Relaxed structures: Pm-3m LaZn(111) on I41/amd ThSiO4(110)

4 cells of LaZn(111) on 3 of ThSiO4(110), with [1-10] along [1-10]; the film is strained by +3.8% and −4.7% in the plane and +0.5% along its normal. The learned potential PET-MAD placed the film on the substrate, for up to three pairs of terminations. DFT then relaxed up to 6 Å on each side of the interface, with the rest of the substrate held and the rest of the film rigid, and the same atoms of each slab alone.

The interface (24 La, 96 O, 24 Si, 24 Th and 24 Zn atoms), relaxed in r2SCAN+rVV10:
192
Lattice="-8.5313 5.3604 0 -0.7864 -10.7208 0 0 0 46.08" pbc="T T F"
O -2.158 -9.453 6.884
O -1.992 -6.628 6.875
O -4.739 -4.093 6.884
O -4.573 -1.268 6.875
O -7.321 1.268 6.884
O -7.155 4.093 6.875
Si -2.077 -8.038 7.688
Si -4.659 -2.678 7.688
Si -7.241 2.683 7.688
Th -6.341 -5.362 7.843
Th -8.923 -0.001 7.843
Th -2.973 -0.001 7.843
O -3.444 -8.332 8.627
O -0.713 -7.737 8.631
O -6.025 -2.971 8.627
O -3.295 -2.376 8.631
O -8.607 2.389 8.627
O -5.876 2.984 8.631
O -4.707 -5.738 9.417
O -7.983 -4.978 9.409
O -2.033 -4.978 9.409
O -7.288 -0.378 9.417
O -1.339 -0.378 9.417
O -4.615 0.383 9.409
Si -0.786 -10.719 10.289
Th -5.05 -8.038 10.283
Si -3.368 -5.358 10.289
Th -7.632 -2.678 10.283
Th -1.682 -2.678 10.283
Si -5.949 0.002 10.289
O -0.975 -9.367 11.178
O -3.176 -6.707 11.182
O -3.557 -4.007 11.178
O -5.758 -1.347 11.182
O -6.138 1.354 11.178
O -8.34 4.014 11.182
O -6.153 -6.717 11.904
O -6.535 -4.002 11.908
O -0.585 -4.002 11.908
O -8.734 -1.357 11.904
O -2.785 -1.356 11.904
O -3.167 1.359 11.908
Th -2.077 -8.041 12.789
Si -6.343 -5.36 12.789
Si -0.393 -5.36 12.789
Th -4.659 -2.68 12.789
Si -2.975 0 12.789
Th -7.24 2.68 12.789
O -7.653 -5.77 13.681
O -1.703 -5.77 13.681
O -5.033 -4.95 13.681
O -4.285 -0.41 13.681
O -7.614 0.41 13.681
O -1.665 0.41 13.681
O -3.742 -7.631 14.417
O -8.944 -3.09 14.417
O -2.994 -3.09 14.417
O -6.324 -2.27 14.417
O -0.374 -2.27 14.417
O -5.576 2.27 14.417
Th -3.368 -5.36 15.308
Si -7.634 -2.68 15.308
Si -1.684 -2.68 15.308
Th -5.95 0 15.308
Th 0 0 15.308
Si -4.266 2.68 15.308
O -5.251 -6.682 16.2
O -7.434 -4.039 16.2
O -1.485 -4.038 16.2
O -7.833 -1.322 16.2
O -1.883 -1.322 16.2
O -4.066 1.322 16.2
O -1.878 -9.399 16.936
O -2.277 -6.682 16.936
O -4.46 -4.038 16.936
O -4.858 -1.322 16.936
O -7.041 1.322 16.936
O -7.44 4.038 16.936
Si -2.077 -8.041 17.827
Th -6.343 -5.36 17.827
Th -0.393 -5.36 17.827
Si -4.659 -2.68 17.827
Th -2.975 0 17.827
Si -7.24 2.68 17.827
O -3.388 -8.45 18.719
O -0.767 -7.631 18.719
O -5.969 -3.09 18.719
O -3.349 -2.27 18.719
O -8.551 2.27 18.719
O -5.93 3.09 18.719
O -4.678 -5.77 19.455
O -8.008 -4.951 19.455
O -2.058 -4.95 19.455
O -7.26 -0.41 19.455
O -1.31 -0.41 19.455
O -4.639 0.41 19.455
Si -3.368 -5.36 20.346
Th -7.634 -2.68 20.346
Th -1.684 -2.68 20.346
Si -5.95 0 20.346
Si 0 0 20.346
Th -4.266 2.68 20.346
O -0.99 -9.366 21.229
O -3.167 -6.724 21.228
O -3.566 -4 21.235
O -5.756 -1.357 21.225
O -6.148 1.363 21.226
O -8.324 4.004 21.234
O -6.125 -6.702 21.994
O -6.562 -4.006 22.01
O -0.578 -4.018 21.955
O -8.691 -1.369 21.979
O -2.789 -1.339 22.015
O -3.192 1.354 22.017
Th -2.082 -8.08 22.841
Si -6.315 -5.354 22.904
Th -4.688 -2.641 22.868
Si -8.895 -0.005 22.85
Si -3.011 0.002 22.939
Th -7.213 2.681 22.857
O -1.676 -5.799 23.731
O -7.609 -5.786 23.821
O -5.003 -4.921 23.783
O -4.333 -0.411 23.812
O -7.614 0.44 23.766
O -1.695 0.413 23.833
O -0.444 -2.149 24.336
O -8.959 -3.194 24.43
O -5.516 2.24 24.421
O -3.643 -7.632 24.527
O -3.051 -3.068 24.466
O -6.366 -2.206 24.464
Th -3.249 -5.362 25.329
Si -7.677 -2.665 25.307
Si -1.704 -2.625 25.27
Si -5.021 -8.029 25.351
Th -8.48 5.308 25.41
Th -6.063 0.052 25.496
O -5.224 -6.621 26.137
O -1.426 -4.003 26.081
O -8.013 -1.331 26.176
O -4.074 1.325 26.237
O -7.521 -3.952 26.309
O -1.787 -1.369 26.32
Zn -6.611 2.759 27.611
La -5.889 -5.03 27.834
La -3.098 0.127 27.989
Zn -5.323 -1.833 28.062
La -0.807 -3.216 28.275
La -8.743 -2.136 28.334
Zn -2.905 -5.581 28.507
Zn -7.875 4.772 28.739
Zn -6.558 0.461 28.903
Zn -3.629 -3.127 29.539
Zn -3.169 -7.717 29.771
Zn -7.456 -4.312 30.206
La -5.585 3.06 30.715
La -1.291 0.294 30.879
La -5.942 -1.784 31.001
La -1.616 -5.01 31.121
Zn -4.846 -4.825 31.223
Zn -8.928 -2.498 31.667
Zn -4.182 0.574 31.943
Zn -8.476 3.047 31.925
La -3.333 -7.7 33.005
La -7.598 -5.02 33.005
La -2.939 -2.34 33.005
La -7.205 0.34 33.005
Zn -1.649 -5.02 34.089
Zn -5.914 -2.34 34.089
Zn -1.255 0.34 34.089
Zn -5.521 3.021 34.089
La -4.654 -5.073 35.126
La -8.919 -2.393 35.126
La -4.26 0.287 35.126
La -8.526 2.967 35.126
Zn -3.377 -7.778 36.225
Zn -7.643 -5.098 36.225
Zn -2.984 -2.418 36.225
Zn -7.25 0.263 36.225
La -1.722 -5.148 37.267
La -5.988 -2.468 37.267
La -1.329 0.212 37.267
La -5.595 2.893 37.267
Zn -4.739 -5.229 38.361
Zn -9.005 -2.549 38.361
Zn -4.346 0.132 38.361
Zn -8.611 2.812 38.361
La -3.471 -7.954 39.274
La -7.737 -5.274 39.274
La -3.078 -2.594 39.274
La -7.344 0.086 39.274

The strained slab of Pm-3m LaZn(111) alone (24 La and 24 Zn atoms), relaxed in r2SCAN+rVV10:
48
Lattice="-8.5313 5.3604 0 -0.7864 -10.7208 0 0 0 25.6" pbc="T T F"
Zn -1.43 -4.737 7.162
Zn -5.7 -2.059 7.155
Zn -1.045 0.626 7.161
Zn -5.303 3.305 7.161
La -4.484 -4.871 7.747
La -8.748 -2.194 7.747
La -4.096 0.485 7.747
La -8.355 3.17 7.743
Zn -3.26 -7.636 8.734
Zn -7.524 -4.954 8.746
Zn -2.861 -2.272 8.744
Zn -7.136 0.41 8.745
La -1.576 -4.931 10.093
La -5.837 -2.248 10.09
La -1.181 0.434 10.092
La -5.441 3.111 10.092
Zn -4.575 -4.959 10.945
Zn -8.835 -2.28 10.944
Zn -4.18 0.398 10.945
Zn -8.445 3.079 10.935
La -3.291 -7.664 12.13
La -7.557 -4.984 12.13
La -2.898 -2.304 12.13
La -7.164 0.376 12.13
Zn -1.607 -4.984 13.214
Zn -5.873 -2.304 13.214
Zn -1.214 0.376 13.214
Zn -5.48 3.056 13.214
La -4.612 -5.037 14.25
La -8.878 -2.357 14.25
La -4.219 0.323 14.25
La -8.485 3.003 14.25
Zn -3.336 -7.742 15.35
Zn -7.602 -5.062 15.35
Zn -2.943 -2.382 15.35
Zn -7.209 0.299 15.35
La -1.681 -5.112 16.392
La -5.947 -2.432 16.392
La -1.288 0.248 16.392
La -5.553 2.929 16.392
Zn -4.698 -5.193 17.486
Zn -8.963 -2.513 17.486
Zn -4.304 0.167 17.486
Zn -8.57 2.848 17.486
La -3.43 -7.918 18.399
La -7.696 -5.238 18.399
La -3.037 -2.558 18.399
La -7.302 0.122 18.399

The interface (24 La, 96 O, 24 Si, 24 Th and 24 Zn atoms), relaxed in r2SCAN+rVV10:
192
Lattice="-8.5313 5.3604 0 -0.7864 -10.7208 0 0 0 46.08" pbc="T T F"
O -2.158 -9.453 6.63
O -1.992 -6.628 6.621
O -4.739 -4.093 6.63
O -4.573 -1.268 6.621
O -7.321 1.268 6.63
O -7.155 4.093 6.621
Si -2.077 -8.038 7.434
Si -4.659 -2.678 7.434
Si -7.241 2.683 7.434
Th -6.341 -5.362 7.59
Th -8.923 -0.001 7.59
Th -2.973 -0.001 7.59
O -3.444 -8.332 8.373
O -0.713 -7.737 8.377
O -6.025 -2.971 8.373
O -3.295 -2.376 8.377
O -8.607 2.389 8.373
O -5.876 2.984 8.377
O -4.707 -5.738 9.163
O -7.983 -4.978 9.156
O -2.033 -4.978 9.156
O -7.288 -0.378 9.163
O -1.339 -0.378 9.163
O -4.615 0.383 9.156
Si -0.786 -10.719 10.035
Th -5.05 -8.038 10.03
Si -3.368 -5.358 10.035
Th -7.632 -2.678 10.03
Th -1.682 -2.678 10.03
Si -5.949 0.002 10.035
O -0.975 -9.367 10.924
O -3.176 -6.707 10.928
O -3.557 -4.007 10.924
O -5.758 -1.347 10.928
O -6.138 1.354 10.924
O -8.34 4.014 10.928
O -6.153 -6.717 11.651
O -6.535 -4.002 11.654
O -0.585 -4.002 11.654
O -8.734 -1.357 11.651
O -2.785 -1.356 11.651
O -3.167 1.359 11.654
Th -2.077 -8.041 12.536
Si -6.343 -5.36 12.536
Si -0.393 -5.36 12.536
Th -4.659 -2.68 12.536
Si -2.975 0 12.536
Th -7.24 2.68 12.536
O -7.653 -5.77 13.427
O -1.703 -5.77 13.427
O -5.033 -4.95 13.427
O -4.285 -0.41 13.427
O -7.614 0.41 13.427
O -1.665 0.41 13.427
O -3.742 -7.631 14.164
O -8.944 -3.09 14.164
O -2.994 -3.09 14.164
O -6.324 -2.27 14.164
O -0.374 -2.27 14.164
O -5.576 2.27 14.164
Th -3.368 -5.36 15.055
Si -7.634 -2.68 15.055
Si -1.684 -2.68 15.055
Th -5.95 0 15.055
Th 0 0 15.055
Si -4.266 2.68 15.055
O -5.251 -6.682 15.946
O -7.434 -4.039 15.946
O -1.485 -4.038 15.946
O -7.833 -1.322 15.946
O -1.883 -1.322 15.946
O -4.066 1.322 15.946
O -1.878 -9.399 16.682
O -2.277 -6.682 16.682
O -4.46 -4.038 16.682
O -4.858 -1.322 16.682
O -7.041 1.322 16.682
O -7.44 4.038 16.682
Si -2.077 -8.041 17.574
Th -6.343 -5.36 17.574
Th -0.393 -5.36 17.574
Si -4.659 -2.68 17.574
Th -2.975 0 17.574
Si -7.24 2.68 17.574
O -3.388 -8.45 18.465
O -0.767 -7.631 18.465
O -5.969 -3.09 18.465
O -3.349 -2.27 18.465
O -8.551 2.27 18.465
O -5.93 3.09 18.465
O -4.678 -5.77 19.201
O -8.008 -4.951 19.201
O -2.058 -4.95 19.201
O -7.26 -0.41 19.201
O -1.31 -0.41 19.201
O -4.639 0.41 19.201
Si -3.368 -5.36 20.093
Th -7.634 -2.68 20.093
Th -1.684 -2.68 20.093
Si -5.95 0 20.093
Si 0 0 20.093
Th -4.266 2.68 20.093
O -0.996 -9.361 20.97
O -3.172 -6.726 20.966
O -3.563 -4.005 20.978
O -5.756 -1.36 20.974
O -6.147 1.365 20.971
O -8.319 4.006 20.98
O -0.601 -3.998 21.708
O -8.713 -1.351 21.703
O -6.103 -6.716 21.778
O -6.531 -4.026 21.784
O -2.786 -1.345 21.762
O -3.213 1.348 21.752
Th -2.118 -8.062 22.582
Si -0.394 -5.357 22.588
Th -4.66 -2.684 22.611
Th -7.2 2.7 22.598
Si -6.287 -5.367 22.702
Si -3.027 -0.001 22.674
O -1.703 -5.803 23.472
O -7.622 0.451 23.48
O -7.589 -5.791 23.611
O -4.975 -4.956 23.591
O -4.344 -0.417 23.552
O -1.722 0.421 23.577
O -8.91 -3.222 24.029
O -0.405 -2.138 24.065
O -3.021 -3.13 24.192
O -6.301 -2.229 24.213
O -3.698 -7.661 24.283
O -5.605 2.284 24.317
Si -7.686 -2.648 24.939
Si -1.667 -2.679 24.957
Th -3.2 -5.403 25.202
Th -6.093 0.042 25.187
Th -0.009 -0.007 25.154
Si -4.235 2.646 25.189
O -1.298 -4.052 25.737
O -8.058 -1.29 25.738
O -7.594 -3.859 26.036
O -1.788 -1.435 26.013
O -4.116 1.234 26.002
O -5.116 -6.701 26.066
La -6.015 -5.047 27.524
La -3.265 -0.256 27.678
La -0.526 -3.131 27.849
La -8.812 -2.308 27.823
Zn -3.507 -3.701 28.408
Zn -6.729 0.133 28.408
Zn -7.827 4.792 28.442
Zn -3.339 -7.309 28.685
La -5.586 2.643 29.638
La -1.358 -5.321 29.855
La -5.787 -2.311 29.905
La -1.317 0.771 30.022
Zn -4.585 -5.293 30.34
Zn -8.581 3.175 30.811
Zn -4.253 0.204 30.887
Zn -8.715 -2.416 31.088
La -7.533 -5.221 31.726
La -3.003 -2.58 31.767
La -3.462 -7.817 31.935
La -7.3 0.311 31.872
Zn -1.75 -5.242 32.956
Zn -6.015 -2.562 32.956
Zn -1.357 0.119 32.956
Zn -5.622 2.799 32.956
La -4.725 -5.242 34.04
La -8.99 -2.561 34.04
La -4.331 0.119 34.04
La -8.597 2.799 34.04
Zn -3.437 -7.935 35.156
Zn -7.703 -5.255 35.156
Zn -3.044 -2.575 35.156
Zn -7.31 0.105 35.156
La -1.775 -5.288 36.074
La -6.041 -2.608 36.074
La -1.382 0.072 36.074
La -5.648 2.752 36.074
Zn -4.745 -5.287 37.404
Zn -9.011 -2.606 37.404
Zn -4.352 0.074 37.404
Zn -8.618 2.754 37.404
La -3.503 -8.044 38.44
La -7.769 -5.364 38.44
La -3.11 -2.684 38.44
La -7.375 -0.004 38.44
Zn -1.897 -5.485 38.967
Zn -6.163 -2.804 38.967
Zn -1.504 -0.124 38.967
Zn -5.77 2.556 38.967

The strained slab of Pm-3m LaZn(111) alone (24 La and 24 Zn atoms), relaxed in r2SCAN+rVV10:
48
Lattice="-8.5313 5.3604 0 -0.7864 -10.7208 0 0 0 25.6" pbc="T T F"
La -4.289 -5.487 7.168
La -8.556 -2.804 7.171
La -3.896 -0.126 7.169
La -8.162 2.555 7.17
Zn -3.015 -8.183 8.123
Zn -7.28 -5.501 8.121
Zn -2.621 -2.822 8.123
Zn -6.885 -0.141 8.123
La -1.43 -5.593 9.236
La -5.696 -2.912 9.239
La -1.036 -0.231 9.24
La -5.303 2.45 9.238
Zn -4.429 -5.628 10.256
Zn -8.696 -2.95 10.257
Zn -4.037 -0.267 10.255
Zn -8.304 2.41 10.256
La -3.16 -8.353 11.337
La -7.426 -5.676 11.336
La -2.768 -2.993 11.336
La -7.035 -0.316 11.335
Zn -1.498 -5.718 12.388
Zn -5.764 -3.038 12.388
Zn -1.105 -0.358 12.388
Zn -5.37 2.322 12.388
La -4.473 -5.718 13.472
La -8.739 -3.038 13.472
La -4.08 -0.358 13.472
La -8.345 2.322 13.472
Zn -3.186 -8.412 14.587
Zn -7.451 -5.732 14.587
Zn -2.793 -3.052 14.587
Zn -7.058 -0.371 14.587
La -1.524 -5.765 15.506
La -5.789 -3.085 15.506
La -1.13 -0.405 15.506
La -5.396 2.275 15.506
Zn -4.494 -5.763 16.835
Zn -8.759 -3.083 16.835
Zn -4.1 -0.403 16.835
Zn -8.366 2.277 16.835
La -3.251 -8.521 17.872
La -7.517 -5.841 17.872
La -2.858 -3.161 17.872
La -7.124 -0.481 17.872
Zn -1.646 -5.961 18.399
Zn -5.911 -3.281 18.399
Zn -1.252 -0.601 18.399
Zn -5.518 2.079 18.399
